Relaxed structures: CaLa2Cu3

In CaLa2Cu3, one La atom in 8 was replaced by Sr, Ce or Hf. All runs used one cell of 24 atoms, in which the atoms and the lattice relaxed.

CaLa2Cu3 (P4/mmm), relaxed in PBEsol (GPAW):
{"group": "P4/mmm", "cell": {"a": 3.541, "c": 10.863}, "sites": [["Ca", "1a", 0, 0, 0], ["Cu", "1d", 0.5, 0.5, 0.5], ["Cu", "2h", 0.5, 0.5, 0.1693], ["La", "2g", 0, 0, 0.3291]]}

Sr substituting for La in CaLa2Cu3 (P4/mmm), 1 in 8, relaxed in r2SCAN (VASP):
{"group": "I4mm", "cell": {"a": 7.21, "c": 21.887}, "sites": [["Ca", "2a", 0, 0, 0.0038], ["Ca", "2a", 0, 0, 0.4968], ["Ca", "4b", 0, 0.5, 0.4997], ["Cu", "8c", 0.2281, 0.2281, 0.7528], ["Cu", "8c", 0.2379, 0.2379, 0.5824], ["Cu", "8c", 0.2457, 0.2457, 0.4146], ["La", "2a", 0, 0, 0.3301], ["La", "2a", 0, 0, 0.6626], ["La", "2a", 0, 0, 0.8418], ["La", "4b", 0, 0.5, 0.1651], ["La", "4b", 0, 0.5, 0.3349], ["Sr", "2a", 0, 0, 0.1666]]}

Sr substituting for La in CaLa2Cu3 (P4/mmm), 1 in 8, relaxed in PBEsol (GPAW):
{"group": "I4mm", "cell": {"a": 7.096, "c": 21.742}, "sites": [["Ca", "2a", 0, 0, 0.0041], ["Ca", "2a", 0, 0, 0.4974], ["Ca", "4b", 0, 0.5, 0.4994], ["Cu", "8c", 0.2237, 0.2237, 0.7524], ["Cu", "8c", 0.2413, 0.2413, 0.5825], ["Cu", "8c", 0.2425, 0.2425, 0.4148], ["La", "2a", 0, 0, 0.3295], ["La", "2a", 0, 0, 0.6611], ["La", "2a", 0, 0, 0.8439], ["La", "4b", 0, 0.5, 0.1652], ["La", "4b", 0, 0.5, 0.3341], ["Sr", "2a", 0, 0, 0.1678]]}

Ce substituting for La in CaLa2Cu3 (P4/mmm), 1 in 8, relaxed in r2SCAN (VASP):
{"group": "I4mm", "cell": {"a": 7.136, "c": 21.932}, "sites": [["Ca", "2a", 0, 0, 0.0002], ["Ca", "2a", 0, 0, 0.5042], ["Ca", "4b", 0, 0.5, 0.4996], ["Ce", "2a", 0, 0, 0.158], ["Cu", "8c", 0.209, 0.209, 0.2486], ["Cu", "8c", 0.2323, 0.2323, 0.9143], ["Cu", "8c", 0.2488, 0.2488, 0.5866], ["La", "2a", 0, 0, 0.3462], ["La", "2a", 0, 0, 0.6702], ["La", "2a", 0, 0, 0.8273], ["La", "4b", 0, 0.5, 0.1657], ["La", "4b", 0, 0.5, 0.3326]]}

Ce substituting for La in CaLa2Cu3 (P4/mmm), 1 in 8, relaxed in PBEsol (GPAW):
{"group": "I4mm", "cell": {"a": 6.951, "c": 22.095}, "sites": [["Ca", "2a", 0, 0, 0.0051], ["Ca", "2a", 0, 0, 0.5045], ["Ca", "4b", 0, 0.5, 0.4987], ["Ce", "2a", 0, 0, 0.1566], ["Cu", "8c", 0.1999, 0.1999, 0.2507], ["Cu", "8c", 0.2105, 0.2105, 0.9126], ["Cu", "8c", 0.2421, 0.2421, 0.5861], ["La", "2a", 0, 0, 0.3533], ["La", "2a", 0, 0, 0.6738], ["La", "2a", 0, 0, 0.8143], ["La", "4b", 0, 0.5, 0.166], ["La", "4b", 0, 0.5, 0.3327]]}

Hf substituting for La in CaLa2Cu3 (P4/mmm), 1 in 8, relaxed in r2SCAN (VASP):
{"group": "I4mm", "cell": {"a": 7.138, "c": 21.536}, "sites": [["Ca", "2a", 0, 0, 0.0002], ["Ca", "2a", 0, 0, 0.5069], ["Ca", "4b", 0, 0.5, 0.4999], ["Cu", "8c", 0.2047, 0.2047, 0.241], ["Cu", "8c", 0.2287, 0.2287, 0.0927], ["Cu", "8c", 0.2414, 0.2414, 0.9154], ["Hf", "2a", 0, 0, 0.1608], ["La", "2a", 0, 0, 0.3419], ["La", "2a", 0, 0, 0.6724], ["La", "2a", 0, 0, 0.8289], ["La", "4b", 0, 0.5, 0.1648], ["La", "4b", 0, 0.5, 0.3316]]}

Hf substituting for La in CaLa2Cu3 (P4/mmm), 1 in 8, relaxed in PBEsol (GPAW):
{"group": "I4mm", "cell": {"a": 7.016, "c": 21.441}, "sites": [["Ca", "2a", 0, 0, 0.5075], ["Ca", "2a", 0, 0, 0], ["Ca", "4b", 0, 0.5, 0.4999], ["Cu", "8c", 0.2031, 0.2031, 0.2431], ["Cu", "8c", 0.231, 0.231, 0.0912], ["Cu", "8c", 0.2356, 0.2356, 0.9147], ["Hf", "2a", 0, 0, 0.1595], ["La", "2a", 0, 0, 0.3456], ["La", "2a", 0, 0, 0.6739], ["La", "2a", 0, 0, 0.8229], ["La", "4b", 0, 0.5, 0.1653], ["La", "4b", 0, 0.5, 0.3319]]}
